Relaxed surfaces of Ni5AlSi (P4/mmm)

Miller indices refer to the conventional cell with roughly a = 3.6 Å, c = 6.3 Å. A slab's termination, or an adsorbate's site, needn't be the most stable one. Unless it was free, the lattice is the bulk crystal's, which may come from another functional.

A (112) slab (5 Al, 25 Ni and 5 Si atoms), relaxed in RPBE:
35
Lattice="5.1965 0 0 0 8.1677 0 0 0 22.2459" pbc="T T F"
Si 2.598 0.831 7.065
Ni 1.282 2.759 7.078
Ni 3.915 2.759 7.078
Ni 0 4.91 7.192
Al 2.598 4.895 7.161
Ni 1.326 7.069 7.251
Ni 3.871 7.069 7.251
Ni 1.295 1.016 8.961
Ni 3.902 1.016 8.961
Si 0 7.304 9.083
Al 0 3.207 9.187
Ni 2.598 3.203 9.151
Ni 1.294 5.398 9.265
Ni 3.903 5.398 9.265
Ni 1.301 7.531 10.967
Ni 3.895 7.531 10.967
Ni 0 1.555 11.123
Al 2.598 1.555 11.123
Si 2.598 5.639 11.123
Ni 1.301 3.748 11.279
Ni 3.895 3.748 11.279
Ni 1.294 5.88 12.981
Ni 3.903 5.88 12.981
Al 0 8.071 13.059
Ni 2.598 8.076 13.094
Si 0 3.974 13.163
Ni 1.295 2.095 13.285
Ni 3.902 2.095 13.285
Ni 1.326 4.209 14.995
Ni 3.871 4.209 14.995
Ni 0 6.369 15.053
Al 2.598 6.383 15.085
Ni 1.282 0.351 15.167
Ni 3.915 0.351 15.167
Si 2.598 2.279 15.18

A (112) slab with C added as an adsorbate (10 Al, 1 C, 50 Ni and 10 Si atoms), relaxed in RPBE with the first 38 atoms held:
71
Lattice="5.1965 8.1677 0 -5.1965 8.1677 0 0 0 22.2459" pbc="T T F"
Ni -1.282 2.759 5.828
Ni 1.282 2.759 5.828
Si -2.598 8.999 5.815
Si 2.598 8.999 5.815
Ni -1.282 10.927 5.828
Ni 1.282 10.927 5.828
Al -2.598 4.895 5.911
Ni 0 4.91 5.942
Al 2.598 4.895 5.911
Ni 0 13.077 5.942
Ni -3.871 7.069 6.001
Ni -1.326 7.069 6.001
Ni 1.326 7.069 6.001
Ni 3.871 7.069 6.001
Ni -3.902 9.183 7.711
Ni -1.295 9.183 7.711
Ni 1.295 9.183 7.711
Ni 3.902 9.183 7.711
Si 0 7.304 7.833
Si 0 15.472 7.833
Al 0 3.207 7.937
Ni -2.598 11.37 7.901
Al 0 11.374 7.937
Ni 2.598 11.37 7.901
Ni -1.294 5.398 8.015
Ni 1.294 5.398 8.015
Ni -1.294 13.566 8.015
Ni 1.294 13.566 8.015
Ni -3.895 7.531 9.717
Ni -1.301 7.531 9.717
Ni 1.301 7.531 9.717
Ni 3.895 7.531 9.717
Ni 0 1.555 9.873
Si -2.598 5.639 9.873
Si 2.598 5.639 9.873
Al -2.598 9.723 9.873
Ni 0 9.723 9.873
Al 2.598 9.723 9.873
Ni -1.302 3.744 10.033
Ni 1.302 3.744 10.033
Ni -1.301 11.919 10.023
Ni 1.301 11.919 10.023
Ni -1.291 5.868 11.718
Ni 1.291 5.868 11.718
Ni -1.289 14.072 11.743
Ni 1.289 14.072 11.743
Ni -2.599 8.073 11.85
Al 0 8.076 11.807
Ni 2.599 8.073 11.85
Al 0 16.262 11.804
Si 0 3.955 11.912
Si 0 12.148 11.895
Ni -1.295 10.272 12.031
Ni 1.295 10.272 12.031
Ni -1.311 2.086 12.063
Ni 1.311 2.086 12.063
Ni -1.322 4.223 13.744
Ni 1.322 4.223 13.743
Ni -1.311 12.417 13.728
Ni 1.311 12.417 13.728
Al -2.547 6.379 13.812
Ni 0 6.392 13.781
Al 2.547 6.379 13.812
Ni -1.268 8.55 13.921
Ni 1.268 8.55 13.921
Si -2.544 10.51 13.948
Si 2.544 10.51 13.948
Ni 0 14.548 13.912
Ni -3.843 8.558 13.993
Ni 3.843 8.559 13.993
C 0 16.029 14.888

A (112) slab with C added as an adsorbate (10 Al, 1 C, 50 Ni and 10 Si atoms), relaxed in RPBE with the first 38 atoms held:
71
Lattice="5.1965 8.1677 0 -5.1965 8.1677 0 0 0 22.2459" pbc="T T F"
Ni -1.282 2.759 5.828
Ni 1.282 2.759 5.828
Si -2.598 8.999 5.815
Si 2.598 8.999 5.815
Ni -1.282 10.927 5.828
Ni 1.282 10.927 5.828
Al -2.598 4.895 5.911
Ni 0 4.91 5.942
Al 2.598 4.895 5.911
Ni 0 13.077 5.942
Ni -3.871 7.069 6.001
Ni -1.326 7.069 6.001
Ni 1.326 7.069 6.001
Ni 3.871 7.069 6.001
Ni -3.902 9.183 7.711
Ni -1.295 9.183 7.711
Ni 1.295 9.183 7.711
Ni 3.902 9.183 7.711
Si 0 7.304 7.833
Si 0 15.472 7.833
Al 0 3.207 7.937
Ni -2.598 11.37 7.901
Al 0 11.374 7.937
Ni 2.598 11.37 7.901
Ni -1.294 5.398 8.015
Ni 1.294 5.398 8.015
Ni -1.294 13.566 8.015
Ni 1.294 13.566 8.015
Ni -3.895 7.531 9.717
Ni -1.301 7.531 9.717
Ni 1.301 7.531 9.717
Ni 3.895 7.531 9.717
Ni 0 1.555 9.873
Si -2.598 5.639 9.873
Si 2.598 5.639 9.873
Al -2.598 9.723 9.873
Ni 0 9.723 9.873
Al 2.598 9.723 9.873
Ni -1.302 3.747 10.032
Ni 1.302 3.747 10.032
Ni -1.309 11.912 10.018
Ni 1.309 11.912 10.018
Ni -1.299 5.881 11.729
Ni 1.299 5.881 11.729
Ni -2.597 8.08 11.843
Al 0 8.076 11.808
Ni 2.597 8.08 11.843
Ni -1.29 14.045 11.751
Ni 1.29 14.045 11.751
Al 0 16.238 11.804
Si 0 3.98 11.912
Si 0 12.14 11.881
Ni -1.288 2.092 12.029
Ni 1.288 2.092 12.029
Ni -1.301 10.279 12.046
Ni 1.301 10.279 12.046
Ni -1.351 4.194 13.731
Ni 1.351 4.194 13.731
Al -2.571 6.391 13.826
Ni 0 6.353 13.796
Al 2.571 6.391 13.826
Ni -1.303 12.334 13.836
Ni 1.303 12.334 13.836
Ni -3.928 8.48 13.917
Ni -1.279 8.508 13.917
Ni 1.279 8.508 13.917
Ni 3.928 8.48 13.917
Si -2.636 10.397 13.936
Si 2.636 10.397 13.936
Ni 0 14.511 13.971
C 0 12.99 14.89

A (112) slab with O added as an adsorbate (10 Al, 50 Ni, 1 O and 10 Si atoms), relaxed in RPBE with the first 38 atoms held:
71
Lattice="5.1965 8.1677 0 -5.1965 8.1677 0 0 0 22.2459" pbc="T T F"
Ni -1.282 2.759 5.828
Ni 1.282 2.759 5.828
Si -2.598 8.999 5.815
Si 2.598 8.999 5.815
Ni -1.282 10.927 5.828
Ni 1.282 10.927 5.828
Al -2.598 4.895 5.911
Ni 0 4.91 5.942
Al 2.598 4.895 5.911
Ni 0 13.077 5.942
Ni -3.871 7.069 6.001
Ni -1.326 7.069 6.001
Ni 1.326 7.069 6.001
Ni 3.871 7.069 6.001
Ni -3.902 9.183 7.711
Ni -1.295 9.183 7.711
Ni 1.295 9.183 7.711
Ni 3.902 9.183 7.711
Si 0 7.304 7.833
Si 0 15.472 7.833
Al 0 3.207 7.937
Ni -2.598 11.37 7.901
Al 0 11.374 7.937
Ni 2.598 11.37 7.901
Ni -1.294 5.398 8.015
Ni 1.294 5.398 8.015
Ni -1.294 13.566 8.015
Ni 1.294 13.566 8.015
Ni -3.895 7.531 9.717
Ni -1.301 7.531 9.717
Ni 1.301 7.531 9.717
Ni 3.895 7.531 9.717
Ni 0 1.555 9.873
Si -2.598 5.639 9.873
Si 2.598 5.639 9.873
Al -2.598 9.723 9.873
Ni 0 9.723 9.873
Al 2.598 9.723 9.873
Ni 1.306 3.744 10.029
Ni -1.301 3.75 10.026
Ni -1.3 11.918 10.016
Ni 1.307 11.912 10.016
Ni -1.305 5.878 11.747
Ni 1.297 5.877 11.72
Ni -1.273 14.066 11.736
Al 0.001 8.068 11.8
Ni 2.602 8.075 11.835
Ni 1.315 14.054 11.766
Al 0.015 16.239 11.835
Si 0.004 3.976 11.9
Ni -2.6 8.077 11.878
Si 0.002 12.154 11.883
Ni -1.291 2.094 12.023
Ni 1.291 2.085 12.049
Ni -1.291 10.278 12.012
Ni 1.293 10.258 12.015
Ni -1.31 4.185 13.744
Ni 1.32 4.219 13.737
Ni 1.307 12.314 13.714
Ni -1.321 12.398 13.716
Ni 0.006 6.366 13.795
Al 2.597 6.384 13.816
Al -2.518 6.337 13.933
Ni 1.282 8.517 13.908
Ni 3.879 8.545 13.911
Ni -1.219 8.573 13.9
Si 2.594 10.444 13.918
Si -2.574 10.479 13.905
Ni -0.035 14.543 13.902
Ni -3.886 8.598 14.001
O -3.836 7.002 15.005

A (112) slab with O added as an adsorbate (10 Al, 50 Ni, 1 O and 10 Si atoms), relaxed in RPBE with the first 38 atoms held:
71
Lattice="5.1965 8.1677 0 -5.1965 8.1677 0 0 0 22.2459" pbc="T T F"
Ni -1.282 2.759 5.828
Ni 1.282 2.759 5.828
Si -2.598 8.999 5.815
Si 2.598 8.999 5.815
Ni -1.282 10.927 5.828
Ni 1.282 10.927 5.828
Al -2.598 4.895 5.911
Ni 0 4.91 5.942
Al 2.598 4.895 5.911
Ni 0 13.077 5.942
Ni -3.871 7.069 6.001
Ni -1.326 7.069 6.001
Ni 1.326 7.069 6.001
Ni 3.871 7.069 6.001
Ni -3.902 9.183 7.711
Ni -1.295 9.183 7.711
Ni 1.295 9.183 7.711
Ni 3.902 9.183 7.711
Si 0 7.304 7.833
Si 0 15.472 7.833
Al 0 3.207 7.937
Ni -2.598 11.37 7.901
Al 0 11.374 7.937
Ni 2.598 11.37 7.901
Ni -1.294 5.398 8.015
Ni 1.294 5.398 8.015
Ni -1.294 13.566 8.015
Ni 1.294 13.566 8.015
Ni -3.895 7.531 9.717
Ni -1.301 7.531 9.717
Ni 1.301 7.531 9.717
Ni 3.895 7.531 9.717
Ni 0 1.555 9.873
Si -2.598 5.639 9.873
Si 2.598 5.639 9.873
Al -2.598 9.723 9.873
Ni 0 9.723 9.873
Al 2.598 9.723 9.873
Ni -1.307 3.745 10.017
Ni 1.308 3.745 10.023
Ni -1.298 11.919 10.036
Ni 1.293 11.923 10.036
Ni -1.286 5.884 11.717
Ni 1.295 14.066 11.745
Ni 1.315 5.873 11.754
Ni -2.575 8.086 11.83
Al 0.008 8.077 11.807
Ni -1.308 14.046 11.753
Al -0.006 16.22 11.808
Si -0.005 3.977 11.882
Ni 2.6 8.075 11.87
Si -0.005 12.162 11.936
Ni -1.296 2.096 12.012
Ni 1.278 2.079 12.02
Ni 1.296 10.276 12.024
Ni -1.289 10.294 12.061
Ni 1.298 4.149 13.71
Ni -1.291 4.203 13.743
Ni 1.397 12.362 13.707
Al -2.572 6.37 13.83
Ni 0 6.364 13.799
Ni -1.336 12.29 13.83
Al 2.505 6.44 13.925
Ni -3.912 8.455 13.887
Ni -1.266 8.499 13.92
Ni 1.256 8.558 13.927
Ni 3.95 8.582 13.903
Si -2.626 10.379 13.914
Si 2.612 10.446 13.924
Ni 0.023 14.5 13.901
O -1.39 13.844 14.944

A (112) slab with O added as an adsorbate (10 Al, 50 Ni, 1 O and 10 Si atoms), relaxed in RPBE with the first 38 atoms held:
71
Lattice="5.1965 8.1677 0 -5.1965 8.1677 0 0 0 22.2459" pbc="T T F"
Ni -1.282 2.759 5.828
Ni 1.282 2.759 5.828
Si -2.598 8.999 5.815
Si 2.598 8.999 5.815
Ni -1.282 10.927 5.828
Ni 1.282 10.927 5.828
Al -2.598 4.895 5.911
Ni 0 4.91 5.942
Al 2.598 4.895 5.911
Ni 0 13.077 5.942
Ni -3.871 7.069 6.001
Ni -1.326 7.069 6.001
Ni 1.326 7.069 6.001
Ni 3.871 7.069 6.001
Ni -3.902 9.183 7.711
Ni -1.295 9.183 7.711
Ni 1.295 9.183 7.711
Ni 3.902 9.183 7.711
Si 0 7.304 7.833
Si 0 15.472 7.833
Al 0 3.207 7.937
Ni -2.598 11.37 7.901
Al 0 11.374 7.937
Ni 2.598 11.37 7.901
Ni -1.294 5.398 8.015
Ni 1.294 5.398 8.015
Ni -1.294 13.566 8.015
Ni 1.294 13.566 8.015
Ni -3.895 7.531 9.717
Ni -1.301 7.531 9.717
Ni 1.301 7.531 9.717
Ni 3.895 7.531 9.717
Ni 0 1.555 9.873
Si -2.598 5.639 9.873
Si 2.598 5.639 9.873
Al -2.598 9.723 9.873
Ni 0 9.723 9.873
Al 2.598 9.723 9.873
Ni 1.302 3.74 10.044
Ni -1.295 3.755 10.044
Ni -1.302 11.907 10.044
Ni 1.295 11.923 10.044
Ni -1.297 5.881 11.736
Ni 1.299 5.876 11.731
Ni -1.299 14.044 11.731
Ni 1.297 14.049 11.736
Ni -2.598 8.072 11.832
Al 0.015 8.071 11.793
Ni 2.598 8.093 11.837
Al -0.015 16.239 11.793
Si 0.013 3.984 11.94
Si -0.013 12.151 11.94
Ni -1.288 2.102 12.03
Ni 1.288 10.27 12.03
Ni 1.301 2.089 12.068
Ni -1.301 10.256 12.068
Ni -1.322 4.172 13.766
Ni 1.341 4.261 13.8
Ni 0.022 6.318 13.792
Al 2.598 6.456 13.798
Ni 1.322 12.34 13.766
Ni -1.341 12.429 13.8
Ni -0.022 14.485 13.792
Al -2.598 6.291 13.857
Ni -3.928 8.366 13.888
Ni -1.269 8.366 13.888
Ni 1.261 8.521 13.915
Ni 3.936 8.521 13.915
Si 2.598 10.42 13.927
Si -2.598 10.182 13.95
O -2.598 11.468 15.006
